Relaxed structures from a DFT study of B at the coincidence interface of Ru(0001) with Al-terminated α-Al2O3(0001)

They can include metastable forms and reference structures, such as a clean host or a free molecule. Learned potentials proposed many of the starting structures, and made any amorphous part.

A periodic cell (Al32BO48Ru83), relaxed in r2SCAN with the first 28 atoms held:
164
Lattice="8.113 4.684 0 -8.113 4.684 0 0 0 24.559" pbc="T T T"
O 1.325 0.843 20.121
O 0.068 3.117 20.121
O 2.665 3.068 20.121
O -2.732 3.185 20.121
O 5.381 3.185 20.121
O -1.391 5.41 20.121
O 6.722 5.41 20.121
O -3.988 5.459 20.121
O 1.325 5.527 20.121
O 4.125 5.459 20.121
O 0.068 7.801 20.121
O 2.665 7.752 20.121
Al -1.352 2.343 20.735
Al -5.408 4.685 20.735
Al 2.705 4.685 20.735
Al -1.352 7.027 20.735
Ru 0.008 1.559 23.191
Ru 2.704 1.57 23.191
Ru -4.048 3.901 23.191
Ru -1.353 3.912 23.191
Ru 1.346 3.899 23.191
Ru 4.064 3.901 23.191
Ru 6.76 3.912 23.191
Ru -2.71 6.241 23.191
Ru 0.008 6.243 23.191
Ru 5.403 6.241 23.191
Ru 2.704 6.254 23.191
Ru 1.346 8.583 23.191
Ru -0.004 0.004 0.694
Ru -4.061 2.347 0.693
Ru -1.358 2.345 0.664
Ru 1.347 2.349 0.697
Ru 4.052 2.346 0.695
Ru -5.414 4.688 0.665
Ru -2.71 4.689 0.701
Ru -0.004 4.688 0.695
Ru 2.697 4.687 0.662
Ru 5.404 4.689 0.701
Ru -1.358 7.031 0.664
Ru 1.348 7.031 0.701
Ru -2.717 1.569 2.821
Ru -0.012 1.569 2.818
Ru 2.692 1.571 2.817
Ru -4.07 3.91 2.82
Ru -1.365 3.909 2.817
Ru 1.338 3.91 2.833
Ru 4.043 3.908 2.816
Ru 6.749 3.912 2.82
Ru -2.719 6.254 2.819
Ru -0.011 6.254 2.818
Ru 2.691 6.253 2.818
Ru 1.338 8.594 2.822
Ru -0.018 0.013 4.958
Ru -1.368 2.348 4.963
Ru -4.073 2.355 4.955
Ru 1.335 2.354 4.965
Ru 4.036 2.353 4.968
Ru -5.426 4.697 4.962
Ru -2.729 4.696 4.962
Ru -0.021 4.697 4.958
Ru 2.688 4.695 4.957
Ru 5.394 4.696 4.965
Ru -1.373 7.043 4.955
Ru 1.338 7.041 4.97
Ru -2.731 1.576 7.114
Ru -0.022 1.574 7.11
Ru 2.685 1.58 7.105
Ru -6.787 3.92 7.116
Ru -4.087 3.916 7.106
Ru -1.395 3.9 7.073
Ru 1.323 3.92 7.101
Ru 4.04 3.905 7.088
Ru 6.739 3.926 7.104
Ru -2.732 6.259 7.106
Ru -0.022 6.28 7.077
Ru 2.685 6.265 7.094
Ru -1.367 2.351 9.242
Ru 1.331 2.408 9.242
Ru -5.443 4.705 9.247
Ru -2.737 4.696 9.228
Ru -0.062 4.721 9.174
Ru 2.669 4.685 9.202
Ru 5.376 4.702 9.239
Ru 1.335 7.031 9.238
Ru -1.382 7.056 9.228
Ru -0.021 0.015 9.265
Ru -4.084 2.359 9.26
Ru 4.028 2.355 9.259
B 1.179 4.266 10.804
Ru -2.654 1.537 11.291
Ru 2.623 1.564 11.303
Ru 0.026 1.694 11.297
Ru -1.432 3.881 11.28
Ru 6.657 3.896 11.291
Ru -4.081 4.006 11.293
Ru 4.029 3.958 11.296
Ru 2.588 6.135 11.291
Ru -2.664 6.215 11.283
Ru -0.016 6.302 11.275
Ru 1.399 8.529 11.296
Al 0.134 4.597 13.126
Al -8.103 4.684 13.27
Al -4.058 7.02 13.318
Al 4.051 7.01 13.265
O 2.579 1.506 13.576
O 0.046 1.685 13.579
O -1.411 3.878 13.555
O 6.648 3.851 13.567
O -4.011 4.018 13.57
O 4.097 4.028 13.585
O -2.602 6.143 13.562
O 2.582 6.182 13.585
O 5.516 6.154 13.562
O 0.051 6.297 13.556
O 1.451 8.475 13.569
O 1.461 3.775 13.744
Al -1.322 6.992 14.544
Al -1.334 2.348 14.558
Al -5.399 4.67 14.567
Al 2.713 4.666 14.605
Al -2.675 4.677 14.812
Al 5.425 4.673 14.831
Al 1.362 6.995 14.83
Al 1.362 2.351 14.874
O -1.327 0.863 15.721
O -2.619 3.062 15.716
O -5.386 3.208 15.728
O -6.67 5.395 15.742
O -4.128 5.421 15.723
O 3.993 5.423 15.738
O -1.33 5.555 15.741
O -2.61 7.732 15.725
O -0.074 7.756 15.717
O -0.099 3.055 15.786
O 2.749 3.205 15.786
O 1.462 5.415 15.791
Al -4.042 2.338 16.688
Al 0.011 4.68 16.692
Al -4.035 7.015 16.702
Al 0.006 9.356 16.688
Al -1.332 2.344 17.182
Al -5.404 4.679 17.185
Al 2.711 4.678 17.202
Al -1.345 7.015 17.173
O -4.027 3.791 17.941
O 6.852 3.968 17.939
O -2.802 6.279 17.948
O 5.318 6.283 17.942
O 1.252 8.615 17.944
O 0.029 1.439 17.951
O 2.799 1.626 17.954
O 4.092 3.791 17.958
O 1.251 3.934 17.96
O -1.265 3.977 17.953
O 0.025 6.134 17.95
O 2.805 6.318 17.956
Al 1.355 2.34 19.021
Al -2.7 4.683 19.018
Al 5.413 4.684 19.017
Al 1.355 7.024 19.018
Al -4.055 2.342 19.273
Al 4.058 2.343 19.277
Al -8.111 4.683 19.272
Al 0.001 4.684 19.274

A periodic cell (Al32BO48Ru84), relaxed in r2SCAN with the first 28 atoms held:
165
Lattice="8.113 4.684 0 -8.113 4.684 0 0 0 24.559" pbc="T T T"
O 1.325 0.843 20.121
O 0.068 3.117 20.121
O 2.665 3.068 20.121
O -2.732 3.185 20.121
O 5.381 3.185 20.121
O -1.391 5.41 20.121
O 6.722 5.41 20.121
O -3.988 5.459 20.121
O 1.325 5.527 20.121
O 4.125 5.459 20.121
O 0.068 7.801 20.121
O 2.665 7.752 20.121
Al -1.352 2.343 20.735
Al -5.408 4.685 20.735
Al 2.705 4.685 20.735
Al -1.352 7.027 20.735
Ru 0.008 1.559 23.191
Ru 2.704 1.57 23.191
Ru -4.048 3.901 23.191
Ru -1.353 3.912 23.191
Ru 1.346 3.899 23.191
Ru 4.064 3.901 23.191
Ru 6.76 3.912 23.191
Ru -2.71 6.241 23.191
Ru 0.008 6.243 23.191
Ru 5.403 6.241 23.191
Ru 2.704 6.254 23.191
Ru 1.346 8.583 23.191
Ru -1.35 2.344 0.649
Ru -5.407 4.686 0.649
Ru 2.706 4.685 0.649
Ru -1.35 7.027 0.649
Ru 0.002 0.001 0.677
Ru -4.054 2.343 0.677
Ru 1.355 2.343 0.682
Ru 4.059 2.344 0.677
Ru -2.703 4.686 0.683
Ru 0.002 4.686 0.677
Ru 5.412 4.686 0.683
Ru 1.354 7.026 0.683
Ru -2.703 1.562 2.783
Ru 0.003 1.561 2.785
Ru 2.705 1.564 2.785
Ru -6.76 3.905 2.783
Ru -4.055 3.903 2.784
Ru -1.35 3.905 2.783
Ru 1.352 3.903 2.785
Ru 4.058 3.902 2.783
Ru 6.762 3.905 2.784
Ru -2.703 6.246 2.784
Ru 0.002 6.245 2.784
Ru 2.706 6.247 2.784
Ru -4.053 2.343 4.905
Ru -1.35 2.344 4.909
Ru 1.356 2.344 4.923
Ru 4.06 2.345 4.91
Ru -8.109 4.684 4.91
Ru -5.406 4.685 4.91
Ru -2.703 4.686 4.912
Ru 0.002 4.685 4.91
Ru 2.709 4.686 4.909
Ru 5.414 4.688 4.912
Ru -1.349 7.028 4.907
Ru 1.357 7.026 4.913
Ru -0.011 1.553 7.026
Ru -4.047 3.899 7.034
Ru -1.354 3.909 7.027
Ru 1.355 3.922 7.025
Ru 4.066 3.907 7.027
Ru 6.759 3.902 7.034
Ru -5.39 6.239 7.026
Ru -2.696 6.244 7.033
Ru 5.404 6.245 7.035
Ru 0.004 6.253 7.033
Ru 2.71 6.255 7.034
Ru 1.354 8.582 7.028
Ru 1.356 2.345 9.084
Ru -1.361 2.35 9.13
Ru -5.402 4.671 9.13
Ru -0.012 4.698 9.149
Ru 2.721 4.695 9.13
Ru 0.001 9.35 9.15
Ru -4.053 2.344 9.18
Ru -2.707 4.684 9.16
Ru 5.415 4.693 9.16
Ru -4.034 7.035 9.15
Ru -1.347 7.028 9.156
Ru 1.362 7.022 9.16
Ru 0.039 1.605 11.134
Ru 2.653 1.573 11.135
Ru 1.375 3.852 11.135
Ru -2.627 1.533 11.221
Ru -6.702 3.883 11.207
Ru -1.393 3.869 11.207
Ru 6.702 3.879 11.215
Ru -4.064 3.984 11.22
Ru 4.051 3.963 11.207
Ru -2.646 6.206 11.215
Ru 2.646 6.199 11.221
Ru 0.013 6.315 11.214
B 1.356 2.344 13.041
Al -0.008 0.014 13.165
Al -4.053 2.344 13.213
Al 0.019 4.691 13.165
Al -4.058 7.011 13.165
O -1.429 3.872 13.633
O 6.652 3.886 13.605
O -4.048 4.04 13.597
O 4.071 3.991 13.633
O -2.627 6.16 13.604
O 2.588 6.184 13.597
O 5.527 6.175 13.596
O 0.043 6.355 13.605
O 1.425 8.536 13.633
O 0.197 1.693 13.768
O 2.499 1.665 13.767
O 1.371 3.674 13.765
Al -1.361 2.366 14.619
Al -5.419 4.664 14.619
Al 2.732 4.684 14.618
Al -1.349 7.028 14.57
Al -2.704 4.696 14.829
Al 5.422 4.683 14.829
Al 1.347 7.02 14.83
Al 1.355 2.343 15.387
O -1.319 0.883 15.744
O -4.156 5.442 15.743
O 1.427 5.39 15.743
O -2.634 3.081 15.762
O -5.402 3.205 15.762
O 3.988 5.429 15.762
O -1.353 5.572 15.768
O -2.609 7.759 15.768
O -0.087 7.753 15.768
O -0.144 3.094 15.884
O 2.754 3.267 15.884
O -6.659 5.353 15.884
Al -4.054 2.343 16.698
Al -0.016 4.735 16.735
Al -4.002 7.018 16.735
Al -0.032 9.329 16.735
Al -1.363 2.361 17.242
Al -5.416 4.665 17.243
Al 2.727 4.687 17.242
Al -1.351 7.027 17.185
O 0.021 1.449 17.966
O 2.794 1.636 17.966
O -4.03 3.792 17.961
O 4.099 3.794 17.986
O 1.246 3.944 17.966
O -1.276 3.995 17.986
O 6.84 3.973 17.964
O 0.022 6.144 17.964
O -2.801 6.28 17.964
O 2.791 6.324 17.961
O 5.3 6.281 17.961
O 1.237 8.608 17.987
Al -2.703 4.686 19.038
Al 5.411 4.683 19.038
Al 1.351 7.027 19.038
Al 1.353 2.343 19.05
Al -4.056 2.343 19.285
Al 4.059 2.345 19.295
Al -8.111 4.682 19.295
Al -0.002 4.685 19.295

A periodic cell (Al32BO48Ru84), relaxed in r2SCAN with the first 28 atoms held:
165
Lattice="8.113 4.684 0 -8.113 4.684 0 0 0 24.559" pbc="T T T"
O 1.325 0.843 20.121
O 0.068 3.117 20.121
O 2.665 3.068 20.121
O -2.732 3.185 20.121
O 5.381 3.185 20.121
O -1.391 5.41 20.121
O 6.722 5.41 20.121
O -3.988 5.459 20.121
O 1.325 5.527 20.121
O 4.125 5.459 20.121
O 0.068 7.801 20.121
O 2.665 7.752 20.121
Al -1.352 2.343 20.735
Al -5.408 4.685 20.735
Al 2.705 4.685 20.735
Al -1.352 7.027 20.735
Ru 0.008 1.559 23.191
Ru 2.704 1.57 23.191
Ru -4.048 3.901 23.191
Ru -1.353 3.912 23.191
Ru 1.346 3.899 23.191
Ru 4.064 3.901 23.191
Ru 6.76 3.912 23.191
Ru -2.71 6.241 23.191
Ru 0.008 6.243 23.191
Ru 5.403 6.241 23.191
Ru 2.704 6.254 23.191
Ru 1.346 8.583 23.191
Ru 0.001 0.005 0.688
Ru -4.055 2.346 0.691
Ru -1.35 2.347 0.656
Ru 1.353 2.347 0.692
Ru 4.057 2.347 0.691
Ru -5.408 4.689 0.66
Ru -2.702 4.688 0.692
Ru 0.001 4.688 0.686
Ru 2.704 4.688 0.656
Ru 5.41 4.688 0.697
Ru -1.352 7.029 0.659
Ru 1.354 7.029 0.696
Ru -2.705 1.57 2.804
Ru 0.001 1.569 2.812
Ru 2.703 1.571 2.805
Ru -6.763 3.91 2.805
Ru -4.055 3.909 2.806
Ru -1.352 3.912 2.813
Ru 1.348 3.909 2.813
Ru 4.055 3.909 2.807
Ru 6.76 3.911 2.806
Ru 0 6.249 2.805
Ru -2.707 6.25 2.807
Ru 2.705 6.252 2.808
Ru 0.001 0.009 4.939
Ru -4.058 2.354 4.945
Ru 4.059 2.354 4.947
Ru -5.409 4.692 4.944
Ru 2.707 4.695 4.947
Ru 5.41 4.691 4.949
Ru -1.355 7.037 4.943
Ru 1.356 7.037 4.949
Ru -1.351 2.353 4.95
Ru 1.352 2.353 4.956
Ru -2.706 4.695 4.953
Ru 0 4.695 4.953
Ru -5.399 6.247 7.05
Ru 5.394 6.247 7.049
Ru -0.002 6.277 7.046
Ru -0.001 1.558 7.074
Ru -6.767 3.914 7.077
Ru -4.064 3.914 7.077
Ru -1.357 3.917 7.07
Ru 1.357 3.918 7.07
Ru 4.063 3.914 7.077
Ru 6.766 3.914 7.077
Ru -2.707 6.264 7.077
Ru 2.705 6.264 7.077
Ru -1.432 2.301 9.163
Ru 1.432 2.303 9.165
Ru 4.048 2.35 9.234
Ru -4.047 2.35 9.233
Ru -5.423 4.697 9.229
Ru -2.722 4.704 9.2
Ru 2.727 4.704 9.201
Ru 5.426 4.696 9.228
Ru 0.001 4.797 9.161
Ru -1.344 7.045 9.231
Ru 1.347 7.045 9.23
Ru 0.002 9.359 9.239
B -0.007 3.142 10.385
Ru 6.756 3.906 11.305
Ru -4.072 3.988 11.259
Ru 4.083 3.988 11.259
Ru -5.457 6.205 11.288
Ru -2.656 6.219 11.256
Ru 2.653 6.226 11.257
Ru 5.454 6.199 11.287
Ru 0.004 6.35 11.286
Ru 1.357 8.582 11.304
Ru -1.515 3.925 11.404
Ru 1.511 3.914 11.397
Ru 0.008 1.47 11.45
Al 4.061 2.347 13.209
Al -4.055 2.352 13.208
Al 0.002 4.701 13.225
O 2.598 1.55 13.627
O 0.027 1.628 13.597
O 1.441 3.832 13.625
O -1.471 3.898 13.639
O 6.682 3.889 13.569
O -4.004 4.019 13.621
O 4.084 4.021 13.607
O -2.635 6.15 13.623
O 2.599 6.215 13.607
O 5.48 6.166 13.625
O 0.041 6.366 13.618
O 1.411 8.533 13.569
Al 0.002 9.353 14.271
Al -5.389 4.679 14.539
Al -1.37 7.02 14.54
Al -1.357 2.358 14.556
Al 2.714 4.692 14.591
Al 1.358 2.38 14.804
Al 5.378 4.664 14.785
Al 1.393 7.014 14.785
Al -2.709 4.691 14.863
O -1.261 0.783 15.637
O -6.798 5.384 15.64
O -0.045 7.891 15.628
O -2.595 3.05 15.783
O -0.095 3.079 15.761
O -5.397 3.232 15.759
O 2.7 3.225 15.766
O -4.177 5.412 15.78
O 1.441 5.428 15.758
O 3.981 5.412 15.762
O -1.338 5.601 15.776
O -2.614 7.748 15.761
Al 4.035 2.347 16.699
Al 0.016 4.708 16.698
Al 4.067 7.007 16.698
Al 0 0.002 16.828
Al -1.348 2.406 17.213
Al -5.359 4.651 17.204
Al 2.707 4.685 17.199
Al -1.408 7.001 17.207
O 2.76 1.621 17.933
O 0.023 6.172 17.931
O 5.331 6.266 17.934
O 0.004 1.461 17.954
O -4.009 3.773 17.962
O 4.075 3.786 17.957
O -1.26 4.016 17.962
O 1.242 3.951 17.955
O 6.849 3.959 17.953
O -2.843 6.271 17.962
O 2.799 6.321 17.955
O 1.262 8.637 17.953
Al 1.355 2.347 19.035
Al -2.704 4.685 19.049
Al 5.405 4.684 19.035
Al 1.356 7.024 19.034
Al 0.001 0.001 19.335
Al -4.055 2.341 19.288
Al 4.054 2.343 19.288
Al 0.002 4.687 19.288

A periodic cell (Al32O48Ru84), relaxed in r2SCAN with the first 28 atoms held:
164
Lattice="8.113 4.684 0 -8.113 4.684 0 0 0 24.559" pbc="T T T"
O 1.325 0.843 20.121
O 0.068 3.117 20.121
O 2.665 3.068 20.121
O -2.732 3.185 20.121
O 5.381 3.185 20.121
O -1.391 5.41 20.121
O 6.722 5.41 20.121
O -3.988 5.459 20.121
O 1.325 5.527 20.121
O 4.125 5.459 20.121
O 0.068 7.801 20.121
O 2.665 7.752 20.121
Al -1.352 2.343 20.735
Al -5.408 4.685 20.735
Al 2.705 4.685 20.735
Al -1.352 7.027 20.735
Ru 0.008 1.559 23.191
Ru 2.704 1.57 23.191
Ru -4.048 3.901 23.191
Ru -1.353 3.912 23.191
Ru 1.346 3.899 23.191
Ru 4.064 3.901 23.191
Ru 6.76 3.912 23.191
Ru -2.71 6.241 23.191
Ru 0.008 6.243 23.191
Ru 5.403 6.241 23.191
Ru 2.704 6.254 23.191
Ru 1.346 8.583 23.191
Ru 0.001 0 0.699
Ru -4.055 2.342 0.695
Ru -1.352 2.343 0.664
Ru 1.353 2.343 0.702
Ru 4.057 2.342 0.695
Ru -5.408 4.684 0.664
Ru -2.703 4.684 0.703
Ru 0.001 4.685 0.695
Ru 2.705 4.684 0.665
Ru 5.409 4.684 0.702
Ru -1.352 7.026 0.664
Ru 1.353 7.026 0.702
Ru -0.001 1.561 2.818
Ru 2.704 1.562 2.82
Ru -4.057 3.901 2.82
Ru -1.353 3.904 2.821
Ru 1.349 3.902 2.82
Ru 4.056 3.901 2.82
Ru 6.758 3.903 2.818
Ru -2.707 6.244 2.82
Ru 0 6.242 2.82
Ru 2.704 6.246 2.82
Ru 5.405 6.245 2.82
Ru 1.351 8.585 2.818
Ru -1.353 2.341 4.957
Ru 1.352 2.341 4.964
Ru 4.055 2.34 4.96
Ru -5.409 4.683 4.958
Ru -2.705 4.683 4.97
Ru -0.001 4.684 4.959
Ru 2.704 4.683 4.963
Ru 5.408 4.683 4.964
Ru 8.112 4.683 4.954
Ru -1.353 7.025 4.958
Ru 1.352 7.025 4.964
Ru 4.057 7.024 4.959
Ru -0.001 1.552 7.098
Ru 2.701 1.558 7.103
Ru -4.061 3.9 7.097
Ru -1.351 3.899 7.097
Ru 1.348 3.9 7.097
Ru 4.058 3.9 7.097
Ru 6.766 3.905 7.098
Ru -2.705 6.247 7.097
Ru -0.001 6.245 7.103
Ru 2.702 6.247 7.097
Ru 5.409 6.243 7.103
Ru 1.344 8.589 7.099
Ru -1.341 2.336 9.239
Ru 1.339 2.336 9.238
Ru -5.419 4.674 9.239
Ru -2.704 4.683 9.22
Ru -0.001 4.682 9.242
Ru 2.704 4.683 9.221
Ru 5.419 4.674 9.238
Ru -4.058 7.024 9.242
Ru -1.355 7.037 9.239
Ru 1.354 7.038 9.238
Ru 4.055 7.025 9.242
Ru -0.001 9.366 9.265
Ru 2.637 1.526 11.274
Ru 0.003 1.566 11.312
Ru -1.423 3.871 11.272
Ru 1.417 3.863 11.271
Ru 6.754 3.903 11.312
Ru -4.049 3.979 11.272
Ru 4.057 3.978 11.27
Ru -2.642 6.198 11.271
Ru 2.637 6.207 11.271
Ru 5.47 6.203 11.274
Ru 0.003 6.318 11.274
Ru 1.355 8.58 11.312
Al -4.058 2.345 13.199
Al -0.003 4.68 13.199
Al -4.053 7.024 13.198
O 0.022 1.64 13.549
O 6.681 3.882 13.549
O 1.41 8.527 13.55
O 2.593 1.54 13.594
O 1.438 3.824 13.59
O -1.475 3.889 13.604
O -4.007 4.016 13.604
O 4.081 4.016 13.589
O -2.631 6.145 13.604
O 2.594 6.21 13.589
O 5.482 6.159 13.594
O 0.038 6.351 13.594
Al 0 -0.001 14.23
Al -1.354 2.358 14.527
Al -5.393 4.677 14.527
Al -1.366 7.015 14.527
Al 2.704 4.683 14.57
Al 1.348 2.381 14.771
Al -2.704 4.684 14.841
Al 5.377 4.66 14.771
Al 1.388 7.01 14.771
O -1.261 0.781 15.61
O -6.806 5.385 15.61
O -0.046 7.885 15.61
O -0.098 3.077 15.745
O -5.399 3.23 15.745
O 2.697 3.218 15.744
O 1.439 5.423 15.744
O 3.978 5.41 15.744
O -2.616 7.744 15.745
O -2.596 3.045 15.762
O -4.178 5.41 15.762
O -1.339 5.597 15.762
Al 4.031 2.345 16.687
Al 0.015 4.705 16.687
Al 4.067 7.003 16.687
Al 0 0 16.809
Al -1.347 2.406 17.198
Al -5.356 4.648 17.198
Al 2.705 4.684 17.186
Al -1.41 6.999 17.198
O 0.004 1.459 17.942
O 2.759 1.619 17.924
O 4.073 3.785 17.947
O 1.242 3.949 17.947
O 6.848 3.958 17.942
O 0.023 6.17 17.924
O 2.8 6.319 17.947
O 5.332 6.264 17.924
O 1.262 8.636 17.942
O -4.007 3.77 17.955
O -1.261 4.013 17.955
O -2.844 6.27 17.955
Al 1.354 2.347 19.031
Al -2.704 4.685 19.047
Al 5.405 4.684 19.031
Al 1.355 7.023 19.031
Al 0.001 0.001 19.327
Al -4.055 2.341 19.284
Al 4.054 2.343 19.284
Al 0.002 4.687 19.284

A periodic cell (Al32BO48Ru83), relaxed in r2SCAN with the first 28 atoms held:
164
Lattice="8.113 4.684 0 -8.113 4.684 0 0 0 24.559" pbc="T T T"
O 1.325 0.843 20.121
O 0.068 3.117 20.121
O 2.665 3.068 20.121
O -2.732 3.185 20.121
O 5.381 3.185 20.121
O -1.391 5.41 20.121
O 6.722 5.41 20.121
O -3.988 5.459 20.121
O 1.325 5.527 20.121
O 4.125 5.459 20.121
O 0.068 7.801 20.121
O 2.665 7.752 20.121
Al -1.352 2.343 20.735
Al -5.408 4.685 20.735
Al 2.705 4.685 20.735
Al -1.352 7.027 20.735
Ru 0.008 1.559 23.191
Ru 2.704 1.57 23.191
Ru -4.048 3.901 23.191
Ru -1.353 3.912 23.191
Ru 1.346 3.899 23.191
Ru 4.064 3.901 23.191
Ru 6.76 3.912 23.191
Ru -2.71 6.241 23.191
Ru 0.008 6.243 23.191
Ru 5.403 6.241 23.191
Ru 2.704 6.254 23.191
Ru 1.346 8.583 23.191
Ru -4.052 2.343 0.698
Ru -1.347 2.344 0.661
Ru 1.357 2.343 0.707
Ru 4.06 2.345 0.692
Ru -8.107 4.685 0.692
Ru -5.407 4.686 0.662
Ru -2.697 4.684 0.702
Ru 0.003 4.684 0.691
Ru 2.708 4.684 0.662
Ru 5.41 4.684 0.702
Ru -1.348 7.027 0.668
Ru 1.356 7.03 0.702
Ru -2.698 1.562 2.817
Ru 0.007 1.56 2.82
Ru -6.758 3.906 2.83
Ru -4.05 3.903 2.817
Ru -1.342 3.904 2.829
Ru 1.357 3.904 2.821
Ru 4.06 3.902 2.831
Ru 6.767 3.907 2.817
Ru -5.402 6.248 2.822
Ru -2.7 6.245 2.817
Ru 0.008 6.244 2.818
Ru 2.71 6.245 2.817
Ru 0.007 0.008 4.965
Ru -4.047 2.341 4.952
Ru -1.339 2.339 4.962
Ru 1.364 2.343 4.982
Ru -5.396 4.688 4.959
Ru -2.693 4.685 4.961
Ru 0.016 4.685 4.963
Ru 2.706 4.685 4.967
Ru 5.419 4.687 4.966
Ru -4.047 7.022 4.96
Ru -1.341 7.029 4.955
Ru 1.362 7.027 4.967
Ru -2.695 1.568 7.101
Ru 0.055 1.573 7.103
Ru 2.691 1.582 7.092
Ru -6.754 3.904 7.094
Ru -4.036 3.9 7.091
Ru -1.342 3.909 7.09
Ru 1.367 3.861 7.107
Ru 4.07 3.907 7.094
Ru 6.769 3.908 7.094
Ru -2.686 6.243 7.094
Ru 0.009 6.247 7.101
Ru 2.716 6.253 7.096
Ru -4.06 2.354 9.242
Ru -1.308 2.364 9.227
Ru 4.055 2.368 9.216
Ru -8.085 4.69 9.239
Ru -5.414 4.686 9.2
Ru -2.693 4.688 9.224
Ru 0.008 4.663 9.242
Ru 2.723 4.677 9.22
Ru 5.421 4.693 9.222
Ru -1.35 7.048 9.23
Ru 1.362 7.031 9.223
B 0.993 2.585 9.724
Ru 2.611 1.59 11.147
Ru -2.646 1.541 11.267
Ru -0.005 1.625 11.306
Ru -6.697 3.882 11.275
Ru -1.414 3.885 11.286
Ru 1.397 3.902 11.3
Ru 6.703 3.888 11.278
Ru -4.063 3.999 11.268
Ru 4.065 3.979 11.274
Ru -2.65 6.219 11.266
Ru 2.645 6.222 11.272
Ru 0.005 6.32 11.27
Al 4.011 2.315 13.216
Al -4.065 2.353 13.265
Al -0.002 4.69 13.288
Al 0 9.366 13.294
O 2.552 1.536 13.631
O 0.026 1.688 13.589
O 1.437 3.811 13.598
O -1.487 3.873 13.578
O 6.627 3.872 13.578
O -4.034 4.04 13.583
O 4.08 4.008 13.571
O -2.634 6.164 13.576
O 2.576 6.207 13.581
O 5.491 6.157 13.577
O 0.023 6.381 13.577
O 1.449 8.494 13.578
Al -1.361 2.343 14.569
Al -5.416 4.691 14.577
Al 2.704 4.679 14.569
Al -1.369 7.028 14.563
Al 1.351 2.342 14.845
Al -2.717 4.689 14.832
Al 5.4 4.68 14.825
Al 1.348 7.025 14.833
O -1.348 0.875 15.736
O -2.634 3.067 15.736
O -0.098 3.085 15.743
O -5.403 3.217 15.739
O 1.422 5.409 15.737
O 3.965 5.426 15.734
O -1.346 5.561 15.731
O -2.629 7.75 15.743
O -0.096 7.771 15.733
O 2.709 3.229 15.759
O -6.694 5.402 15.754
O -4.151 5.421 15.754
Al 4.053 2.343 16.694
Al -0.005 4.687 16.694
Al 8.106 4.683 16.697
Al 4.052 7.025 16.692
Al -1.355 2.344 17.185
Al -5.412 4.685 17.189
Al 2.701 4.679 17.185
Al -1.357 7.029 17.183
O -1.272 3.979 17.948
O 6.844 3.977 17.949
O 0.017 6.137 17.945
O -2.812 6.282 17.948
O 2.787 6.316 17.946
O 5.301 6.282 17.946
O 0.017 1.452 17.95
O 2.787 1.636 17.952
O -4.038 3.791 17.95
O 4.077 3.794 17.951
O 1.241 3.942 17.95
O 1.243 8.622 17.951
Al 1.351 2.343 19.02
Al -2.705 4.685 19.02
Al 5.408 4.685 19.02
Al 1.351 7.026 19.019
Al 0 0.001 19.277
Al -4.057 2.343 19.274
Al 4.056 2.343 19.276
Al 0 4.685 19.276
